Relaxed structures from a DFT study of vanadium (V, which isn't a vacancy) on Si's site in Si3N4 (P63/m)

They can include metastable forms and reference structures, such as a clean host or a free molecule. Learned potentials proposed many of the starting structures, and made any amorphous part.

A periodic cell (N96Si71V, charge -1, net moment 2 μB), relaxed in DD-r2SCAN (24.8% exact exchange):
168
Lattice="0 -13.1054 0 11.3496 -6.5527 0 -3.7832 6.5527 11.5686" pbc="T T T"
N 8.578 -15.261 0.727
Si 5.364 -14.614 0.725
Si 9.983 -14.263 0.73
N 5.179 -12.901 0.72
N 1.361 -11.153 0.719
N 8.941 -11.141 0.739
Si -0.216 -10.456 0.724
Si 7.358 -10.436 0.735
N -0.002 -8.75 0.718
N 4.796 -8.73 0.709
N 7.563 -8.728 0.707
Si 1.581 -8.074 0.719
Si 9.15 -8.059 0.724
Si 6.176 -7.678 0.675
N 1.408 -6.354 0.719
N 8.974 -6.343 0.719
N 5.156 -4.51 0.688
Si 3.569 -3.872 0.713
N 1.029 -2.18 0.711
N 3.776 -2.167 0.724
Si 2.404 -1.142 0.719
N 6.165 -6.65 1.98
N 3.776 -10.935 2.143
Si 5.984 -5.002 2.133
N 10.331 -17.508 2.173
Si 7.78 -15.742 2.177
N 6.2 -15.048 2.172
N 2.366 -13.314 2.167
N 9.983 -13.326 2.169
Si 5.154 -11.955 2.167
Si 2.199 -11.596 2.164
Si 9.784 -11.616 2.172
N 6.565 -10.969 2.171
Si 3.991 -9.217 2.175
N 2.4 -8.529 2.157
N 10.031 -8.485 2.151
Si 1.39 -5.412 2.169
Si 8.914 -5.403 2.168
N 0.014 -4.378 2.166
N 2.781 -4.389 2.165
N 7.574 -4.332 2.175
Si 0.23 -2.672 2.159
N 8.582 -15.239 3.62
Si 5.364 -14.61 3.617
Si 9.994 -14.255 3.623
N 5.171 -12.898 3.616
N 8.953 -11.244 3.62
N 1.368 -11.149 3.611
Si -0.211 -10.454 3.614
Si 7.394 -10.5 3.618
N 7.729 -8.866 3.614
N 4.729 -8.77 3.616
N 0.005 -8.748 3.619
Si 1.595 -8.079 3.616
Si 9.204 -8.087 3.614
V 6.302 -7.647 3.616
N 1.419 -6.357 3.616
N 8.909 -6.366 3.615
N 5.169 -4.578 3.617
Si 3.59 -3.898 3.616
N 1.03 -2.188 3.611
N 3.786 -2.185 3.614
Si 2.41 -1.155 3.609
N 2.365 -0.209 5.049
Si 5.154 -11.955 5.066
Si 2.199 -11.596 5.057
N 6.565 -10.968 5.065
N 3.776 -10.936 5.087
Si 3.992 -9.217 5.058
N 2.4 -8.528 5.076
N -1.367 -6.773 5.079
Si 1.39 -5.412 5.063
Si 8.914 -5.403 5.062
Si -1.566 -5.063 5.069
Si 5.984 -5.001 5.102
N 0.013 -4.379 5.063
N 2.782 -4.39 5.067
N 7.575 -4.331 5.063
Si 0.229 -2.673 5.064
Si 7.78 -2.636 5.062
N -1.319 -1.933 5.076
N 6.2 -1.942 5.063
N -1.019 2.152 5.055
N 6.165 -6.649 5.251
N 8.579 -15.258 6.514
N 5.179 -12.901 6.513
N 1.361 -11.151 6.5
N 8.939 -11.145 6.503
Si -0.216 -10.455 6.502
Si 7.357 -10.436 6.502
N -0.001 -8.749 6.522
N 4.796 -8.73 6.524
N 7.562 -8.728 6.522
Si 1.582 -8.073 6.514
Si 9.149 -8.06 6.503
Si -1.366 -7.709 6.52
N 1.407 -6.353 6.513
N 8.975 -6.342 6.511
N 5.158 -4.509 6.547
Si 3.57 -3.872 6.519
N 1.028 -2.183 6.511
N 3.776 -2.167 6.502
Si 5.364 -1.509 6.51
Si 2.402 -1.144 6.495
Si 6.176 -7.678 6.556
N -0.003 -4.373 7.949
Si 0.206 -2.666 7.949
N 2.368 -0.201 7.932
Si 2.195 1.515 7.945
Si 5.156 -11.955 7.953
N 3.779 -10.924 7.964
N 6.554 -10.941 7.952
Si 3.992 -9.217 7.961
N 2.412 -8.516 7.963
N -1.399 -6.756 7.959
N 6.145 -6.749 8.014
Si 1.374 -5.404 7.955
Si -1.587 -5.04 7.952
Si 5.975 -5.033 7.97
N 2.766 -4.384 7.961
N 7.564 -4.367 7.961
Si 7.772 -2.66 7.953
N -1.369 -1.961 7.951
N 6.199 -1.951 7.956
Si -2.413 1.15 7.954
N -1.02 2.168 7.952
Si 7.352 -10.442 9.398
N -0.003 -8.732 9.405
N 4.794 -8.726 9.414
N 7.562 -8.735 9.408
Si 1.583 -8.063 9.404
Si -1.378 -7.7 9.402
Si 6.184 -7.702 9.429
N 1.402 -6.346 9.402
N -2.42 -4.59 9.396
N 5.15 -4.58 9.421
Si 3.571 -3.887 9.408
N 1.01 -2.175 9.389
N 3.778 -2.18 9.387
Si -2.203 -1.513 9.396
Si 5.363 -1.509 9.4
Si 2.398 -1.149 9.369
N -2.38 0.204 9.4
N 5.183 0.207 9.399
N 1.364 1.973 9.384
Si -0.213 2.666 9.394
N -2.771 4.388 9.398
Si 5.152 -11.956 10.845
N 3.779 -10.922 10.849
N 6.548 -10.941 10.843
N 2.416 -8.504 10.849
N -1.411 -6.753 10.843
Si 1.374 -5.401 10.848
Si -1.587 -5.038 10.842
N -0.004 -4.372 10.833
N 7.566 -4.371 10.847
Si 0.209 -2.664 10.842
Si 7.774 -2.663 10.842
N -1.373 -1.967 10.838
N 6.199 -1.957 10.844
N 2.359 -0.198 10.785
Si -2.409 1.148 10.845
Si 2.19 1.518 10.833
N -1.019 2.171 10.84
Si 3.987 -9.216 10.855
N 6.166 -6.756 10.868
Si 5.98 -5.039 10.859
N 2.771 -4.387 10.853

A periodic cell (N96Si71V, charge +1), relaxed in r2SCAN:
168
Lattice="0 -13.173 0 11.4081 -6.5865 0 -3.8027 6.5865 11.6245" pbc="T T T"
N 8.625 -15.345 0.732
Si 5.39 -14.694 0.727
Si 10.031 -14.33 0.735
N 5.213 -12.969 0.728
N 1.377 -11.202 0.726
N 8.981 -11.204 0.735
Si -0.209 -10.502 0.726
Si 7.399 -10.506 0.727
N 0.002 -8.786 0.73
N 4.82 -8.761 0.713
N 7.608 -8.784 0.733
Si 1.589 -8.103 0.72
Si 9.202 -8.102 0.722
Si 6.228 -7.757 0.667
N 1.408 -6.381 0.725
N 9.003 -6.379 0.728
N 5.17 -4.6 0.714
Si 3.578 -3.904 0.72
N 1.019 -2.177 0.725
N 3.798 -2.192 0.728
Si 2.418 -1.152 0.723
Si 3.992 -9.275 2.143
N 6.199 -6.753 2.097
N 10.392 -17.591 2.182
Si 7.82 -15.83 2.184
N 6.226 -15.149 2.182
N 2.393 -13.379 2.178
N 10.009 -13.383 2.185
Si 5.183 -12.026 2.178
Si 2.206 -11.659 2.178
Si 9.825 -11.662 2.18
N 3.804 -10.982 2.178
N 6.584 -10.997 2.182
N 2.431 -8.55 2.178
N 10.039 -8.551 2.177
Si 1.382 -5.435 2.179
Si 8.987 -5.425 2.174
Si 6.013 -5.002 2.161
N 0.002 -4.393 2.181
N 2.783 -4.413 2.178
N 7.611 -4.378 2.184
Si 0.218 -2.68 2.176
N 8.626 -15.339 3.637
Si 5.391 -14.694 3.635
Si 10.035 -14.327 3.638
N 5.213 -12.968 3.634
N 1.378 -11.2 3.63
N 8.986 -11.227 3.636
Si 7.403 -10.555 3.635
Si -0.207 -10.5 3.632
N 0.004 -8.786 3.634
N 4.801 -8.773 3.633
N 7.634 -8.817 3.633
Si 1.59 -8.106 3.633
Si 9.235 -8.094 3.631
V 6.23 -7.686 3.633
N 1.413 -6.383 3.633
N 8.974 -6.382 3.632
N 5.174 -4.624 3.633
Si 3.581 -3.911 3.633
N 1.02 -2.178 3.63
N 3.802 -2.198 3.632
Si 2.421 -1.156 3.628
Si 5.183 -12.026 5.09
Si 2.205 -11.658 5.082
N 3.804 -10.982 5.088
N 6.584 -10.998 5.088
Si 3.992 -9.275 5.123
N 2.431 -8.55 5.089
N -1.4 -6.796 5.092
Si 1.382 -5.435 5.088
Si 8.987 -5.424 5.09
Si -1.584 -5.076 5.093
Si 6.013 -5.002 5.106
N 0.002 -4.393 5.084
N 2.783 -4.413 5.088
N 7.611 -4.378 5.085
Si 0.217 -2.68 5.083
Si 7.821 -2.657 5.089
N -1.369 -1.964 5.086
N 6.226 -1.976 5.087
N 2.393 -0.206 5.078
N -1.016 2.169 5.082
N 6.199 -6.754 5.169
N 8.625 -15.344 6.543
N 5.213 -12.968 6.541
N 1.376 -11.201 6.533
N 8.982 -11.206 6.538
Si -0.21 -10.501 6.538
Si 7.399 -10.507 6.543
N 0.002 -8.785 6.539
N 7.608 -8.785 6.533
Si 1.589 -8.103 6.547
Si 9.201 -8.101 6.541
Si -1.378 -7.743 6.545
N 1.409 -6.381 6.542
N 9.002 -6.379 6.536
Si 3.578 -3.904 6.545
N 1.019 -2.177 6.534
N 3.798 -2.192 6.537
Si 5.391 -1.521 6.542
Si 2.418 -1.153 6.53
N 4.821 -8.761 6.554
Si 6.229 -7.757 6.599
N 5.17 -4.6 6.553
Si 5.184 -12.018 7.994
N 3.802 -10.977 7.992
N 6.586 -10.996 7.992
Si 4.007 -9.262 8.011
N 2.427 -8.556 7.997
N -1.407 -6.792 7.994
N 6.193 -6.79 8.022
Si 1.378 -5.432 7.995
Si -1.592 -5.07 7.995
Si 6.012 -5.063 8.006
N -0.003 -4.392 7.99
N 2.779 -4.409 7.996
N 7.602 -4.39 7.99
Si 0.208 -2.677 7.984
Si 7.814 -2.672 7.994
N -1.376 -1.968 7.989
N 6.228 -1.971 7.993
N 2.391 -0.202 7.978
Si -2.425 1.157 7.993
Si 2.209 1.521 7.986
N -1.021 2.174 7.987
Si 7.395 -10.5 9.447
N -0.003 -8.782 9.446
N 7.603 -8.783 9.446
Si 1.588 -8.106 9.45
Si -1.383 -7.742 9.446
N 1.408 -6.381 9.448
N -2.429 -4.616 9.445
Si 3.589 -3.911 9.448
N 1.018 -2.177 9.434
N 3.8 -2.195 9.444
Si -2.214 -1.518 9.442
Si 5.393 -1.518 9.444
Si 2.419 -1.156 9.42
N -2.398 0.206 9.443
N 5.209 0.206 9.445
N 1.372 1.973 9.437
Si -0.214 2.676 9.441
N -2.786 4.411 9.445
N 4.821 -8.764 9.457
Si 6.223 -7.744 9.47
N 5.174 -4.615 9.455
Si 5.181 -12.016 10.896
N 3.799 -10.977 10.903
N 6.585 -11 10.9
Si 4.009 -9.26 10.907
N 2.425 -8.558 10.902
N -1.411 -6.791 10.898
N 6.198 -6.791 10.913
Si 1.381 -5.432 10.899
Si -1.593 -5.068 10.896
Si 6.013 -5.067 10.904
N -0.001 -4.391 10.898
N 2.782 -4.408 10.903
N 7.603 -4.39 10.899
Si 0.205 -2.676 10.88
Si 7.815 -2.675 10.896
N -1.376 -1.969 10.894
N 6.229 -1.968 10.898
N 2.39 -0.203 10.868
Si -2.425 1.155 10.896
Si 2.208 1.524 10.885
N -1.024 2.176 10.893

A periodic cell (N96Si71V, net moment 1 μB), relaxed in r2SCAN:
168
Lattice="0 -13.173 0 11.4081 -6.5865 0 -3.8027 6.5865 11.6245" pbc="T T T"
N 8.622 -15.344 0.731
Si 5.392 -14.69 0.729
Si 10.029 -14.332 0.735
N 5.211 -12.966 0.728
N 1.372 -11.206 0.724
N 8.984 -11.202 0.737
Si -0.212 -10.504 0.726
Si 7.398 -10.501 0.731
N -0.004 -8.789 0.724
N 4.818 -8.764 0.715
N 7.609 -8.783 0.718
Si 1.586 -8.109 0.721
Si 9.202 -8.102 0.724
Si 6.223 -7.746 0.67
N 1.411 -6.383 0.724
N 9.011 -6.378 0.726
N 5.175 -4.579 0.706
Si 3.585 -3.9 0.719
N 1.028 -2.183 0.72
N 3.799 -2.186 0.728
Si 2.419 -1.151 0.723
N 6.212 -6.732 2.048
N 10.39 -17.591 2.181
Si 7.819 -15.831 2.186
N 6.229 -15.139 2.183
N 2.388 -13.38 2.178
N 10.015 -13.385 2.184
Si 5.183 -12.016 2.179
Si 2.21 -11.655 2.176
Si 9.827 -11.665 2.183
N 3.8 -10.982 2.168
N 6.592 -11.003 2.182
Si 4 -9.262 2.171
N 2.414 -8.563 2.17
N 10.062 -8.54 2.169
Si 1.389 -5.437 2.179
Si 8.979 -5.426 2.176
Si 6.016 -5.026 2.154
N 0.007 -4.396 2.179
N 2.789 -4.413 2.177
N 7.611 -4.371 2.184
Si 0.225 -2.682 2.173
N 8.625 -15.332 3.637
Si 5.393 -14.688 3.635
Si 10.036 -14.328 3.639
N 5.208 -12.964 3.634
N 1.376 -11.203 3.629
N 8.99 -11.246 3.637
Si -0.209 -10.502 3.632
Si 7.413 -10.532 3.635
N 0.002 -8.787 3.635
N 4.758 -8.774 3.634
N 7.698 -8.835 3.632
Si 1.595 -8.112 3.634
Si 9.246 -8.104 3.631
V 6.271 -7.67 3.633
N 1.419 -6.385 3.633
N 8.977 -6.384 3.632
N 5.182 -4.627 3.634
Si 3.595 -3.916 3.633
N 1.028 -2.187 3.629
N 3.806 -2.198 3.632
Si 2.424 -1.158 3.627
Si 5.183 -12.016 5.088
Si 2.21 -11.655 5.082
N 3.8 -10.982 5.097
N 6.592 -11.004 5.088
Si 4 -9.262 5.096
N 2.415 -8.563 5.097
N -1.393 -6.799 5.095
Si 1.389 -5.437 5.088
Si 8.979 -5.426 5.089
Si -1.581 -5.079 5.091
Si 6.016 -5.026 5.114
N 0.007 -4.397 5.086
N 2.789 -4.413 5.089
N 7.612 -4.37 5.086
Si 0.225 -2.683 5.086
Si 7.819 -2.657 5.088
N -1.347 -1.954 5.093
N 6.229 -1.966 5.087
N 2.388 -0.207 5.076
N -1.019 2.169 5.082
N 6.212 -6.732 5.219
N 8.622 -15.342 6.543
N 5.212 -12.966 6.54
N 1.372 -11.204 6.533
N 8.984 -11.205 6.537
Si -0.213 -10.503 6.537
Si 7.398 -10.501 6.54
N -0.003 -8.788 6.547
N 7.609 -8.783 6.547
Si 1.586 -8.108 6.547
Si 9.201 -8.102 6.538
Si -1.379 -7.744 6.547
N 1.41 -6.383 6.543
N 9.012 -6.378 6.539
Si 3.585 -3.9 6.547
N 1.027 -2.185 6.538
N 3.799 -2.187 6.535
Si 5.392 -1.517 6.541
Si 2.418 -1.152 6.528
N 4.818 -8.765 6.553
Si 6.223 -7.746 6.596
N 5.176 -4.578 6.562
Si 5.183 -12.017 7.992
N 3.8 -10.979 7.997
N 6.587 -10.998 7.992
Si 4.009 -9.263 8.003
N 2.424 -8.558 7.999
N -1.408 -6.792 7.996
N 6.188 -6.79 8.036
Si 1.38 -5.432 7.995
Si -1.593 -5.068 7.993
Si 6.009 -5.064 8.007
N -0.002 -4.393 7.99
N 2.78 -4.409 7.997
N 7.602 -4.391 7.994
Si 0.209 -2.678 7.987
Si 7.813 -2.673 7.992
N -1.374 -1.969 7.99
N 6.23 -1.967 7.993
N 2.387 -0.203 7.974
Si -2.425 1.156 7.993
Si 2.208 1.521 7.985
N -1.023 2.175 7.989
Si 7.393 -10.499 9.446
N -0.003 -8.78 9.449
Si -1.384 -7.741 9.447
N 1.408 -6.38 9.448
N -2.43 -4.615 9.444
Si 3.59 -3.91 9.45
N 1.017 -2.181 9.436
N 3.8 -2.194 9.437
Si -2.214 -1.52 9.442
Si 5.392 -1.518 9.444
Si 2.416 -1.157 9.418
N -2.395 0.205 9.444
N 5.209 0.206 9.444
N 1.371 1.976 9.434
Si -0.214 2.677 9.441
N -2.785 4.41 9.443
N 4.819 -8.767 9.458
N 7.602 -8.783 9.45
Si 1.589 -8.105 9.45
Si 6.219 -7.744 9.473
N 5.175 -4.611 9.459
Si 5.18 -12.018 10.896
N 3.798 -10.979 10.902
N 6.584 -11 10.898
Si 4.008 -9.262 10.907
N 2.426 -8.554 10.902
N -1.414 -6.79 10.896
N 6.196 -6.791 10.916
Si 1.381 -5.43 10.9
Si -1.594 -5.066 10.896
Si 6.013 -5.067 10.907
N -0.002 -4.392 10.893
N 2.784 -4.41 10.903
N 7.604 -4.392 10.899
Si 0.206 -2.676 10.889
Si 7.816 -2.676 10.895
N -1.379 -1.973 10.893
N 6.232 -1.967 10.896
N 2.385 -0.203 10.855
Si -2.423 1.154 10.897
Si 2.205 1.522 10.886
N -1.023 2.178 10.894

A periodic cell (N96Si71V, charge -1, net moment 2 μB), relaxed in r2SCAN:
168
Lattice="0 -13.173 0 11.4081 -6.5865 0 -3.8027 6.5865 11.6245" pbc="T T T"
N 8.623 -15.34 0.731
Si 5.392 -14.689 0.728
Si 10.034 -14.337 0.734
N 5.205 -12.968 0.723
N 1.368 -11.21 0.722
N 8.986 -11.199 0.742
Si -0.217 -10.51 0.728
Si 7.396 -10.491 0.738
N -0.002 -8.795 0.722
N 4.821 -8.776 0.712
N 7.602 -8.773 0.712
Si 1.59 -8.115 0.723
Si 9.196 -8.101 0.728
Si 6.206 -7.72 0.679
N 1.415 -6.387 0.723
N 9.02 -6.376 0.723
N 5.182 -4.535 0.692
Si 3.588 -3.892 0.717
N 1.034 -2.19 0.715
N 3.795 -2.178 0.727
Si 2.416 -1.148 0.723
N 6.19 -6.687 1.991
Si 6.014 -5.031 2.145
N 10.384 -17.599 2.183
Si 7.819 -15.824 2.188
N 6.232 -15.125 2.183
N 2.378 -13.381 2.177
N 10.033 -13.393 2.18
Si 5.18 -12.017 2.178
Si 2.211 -11.654 2.175
Si 9.834 -11.675 2.183
N 3.797 -10.989 2.155
N 6.599 -11.026 2.181
Si 4.017 -9.261 2.187
N 2.415 -8.571 2.168
N 10.083 -8.527 2.162
Si 1.397 -5.44 2.179
Si 8.959 -5.431 2.178
N 0.013 -4.4 2.177
N 2.795 -4.412 2.176
N 7.612 -4.355 2.186
Si 0.231 -2.685 2.17
N 8.626 -15.317 3.638
Si 5.392 -14.685 3.635
Si 10.045 -14.329 3.641
N 5.198 -12.965 3.634
N 8.998 -11.3 3.638
N 1.375 -11.205 3.628
Si 7.43 -10.554 3.635
Si -0.212 -10.507 3.631
N 7.768 -8.91 3.632
N 0.006 -8.793 3.636
N 4.764 -8.808 3.634
Si 1.604 -8.12 3.634
Si 9.252 -8.127 3.631
V 6.347 -7.682 3.633
N 1.426 -6.389 3.633
N 8.953 -6.399 3.633
N 5.194 -4.601 3.634
Si 3.608 -3.917 3.633
N 1.034 -2.197 3.629
N 3.805 -2.195 3.631
Si 2.422 -1.16 3.626
Si 5.18 -12.017 5.09
Si 2.211 -11.654 5.082
N 3.797 -10.99 5.109
N 6.599 -11.026 5.089
Si 4.017 -9.262 5.081
N 2.416 -8.57 5.1
N -1.375 -6.807 5.103
Si 1.397 -5.44 5.088
Si 8.959 -5.43 5.087
Si -1.575 -5.089 5.093
Si 6.014 -5.03 5.124
N 0.013 -4.401 5.088
N 2.795 -4.413 5.091
N 7.613 -4.354 5.087
Si 0.23 -2.686 5.088
Si 7.82 -2.65 5.087
N 6.233 -1.952 5.088
N -1.326 -1.941 5.1
N 2.377 -0.208 5.074
N -1.024 2.161 5.079
N 6.19 -6.687 5.276
N 8.623 -15.337 6.545
N 5.206 -12.968 6.544
N 1.368 -11.208 6.532
N 8.985 -11.203 6.535
Si -0.216 -10.509 6.534
Si 7.394 -10.491 6.533
Si 1.591 -8.114 6.545
Si 9.195 -8.101 6.535
N 1.414 -6.386 6.544
N 9.02 -6.376 6.543
N 1.033 -2.193 6.542
N 3.795 -2.179 6.533
Si 5.391 -1.517 6.542
Si 2.415 -1.149 6.526
N -0.001 -8.794 6.552
N 4.821 -8.776 6.557
N 7.601 -8.774 6.552
Si -1.373 -7.749 6.551
Si 6.206 -7.72 6.587
N 5.184 -4.534 6.578
Si 3.589 -3.893 6.55
Si 5.182 -12.017 7.992
N 3.798 -10.981 8.003
N 6.588 -10.999 7.99
Si 4.013 -9.265 7.999
N 2.425 -8.56 8.001
N -1.407 -6.791 7.997
Si 1.382 -5.432 7.994
Si -1.595 -5.067 7.99
Si 6.006 -5.06 8.008
N -0.003 -4.396 7.987
N 2.78 -4.408 8
N 7.603 -4.39 7.999
Si 0.207 -2.68 7.987
Si 7.812 -2.673 7.992
N -1.376 -1.97 7.989
N 6.232 -1.96 7.995
N 2.38 -0.202 7.971
Si -2.426 1.155 7.993
Si 2.206 1.522 7.984
N -1.025 2.178 7.99
N 6.177 -6.785 8.052
Si 7.39 -10.496 9.444
Si 1.591 -8.104 9.45
Si -1.385 -7.74 9.448
N 1.409 -6.38 9.447
N -2.433 -4.615 9.442
N 1.015 -2.186 9.434
N 3.798 -2.192 9.432
Si -2.214 -1.521 9.442
Si 5.391 -1.517 9.445
Si 2.41 -1.155 9.415
N -2.392 0.205 9.445
N 5.21 0.207 9.445
N 1.37 1.982 9.43
Si -0.214 2.679 9.44
N -2.786 4.411 9.443
N -0.003 -8.778 9.451
N 4.819 -8.771 9.46
N 7.6 -8.781 9.454
Si 6.215 -7.742 9.474
N 5.176 -4.605 9.466
Si 3.59 -3.908 9.453
N 2.372 -0.199 10.838
Si 5.178 -12.018 10.898
N 3.798 -10.979 10.901
N 6.582 -10.999 10.896
Si 4.008 -9.264 10.908
N 2.429 -8.548 10.901
N -1.419 -6.788 10.895
N 6.197 -6.79 10.92
Si 1.381 -5.429 10.9
Si -1.595 -5.064 10.894
Si 6.011 -5.066 10.912
N -0.004 -4.395 10.885
N 2.785 -4.411 10.906
N 7.605 -4.393 10.9
Si 0.209 -2.678 10.894
Si 7.814 -2.677 10.895
N -1.379 -1.977 10.891
N 6.232 -1.967 10.896
Si -2.421 1.154 10.898
Si 2.201 1.525 10.886
N -1.024 2.181 10.892
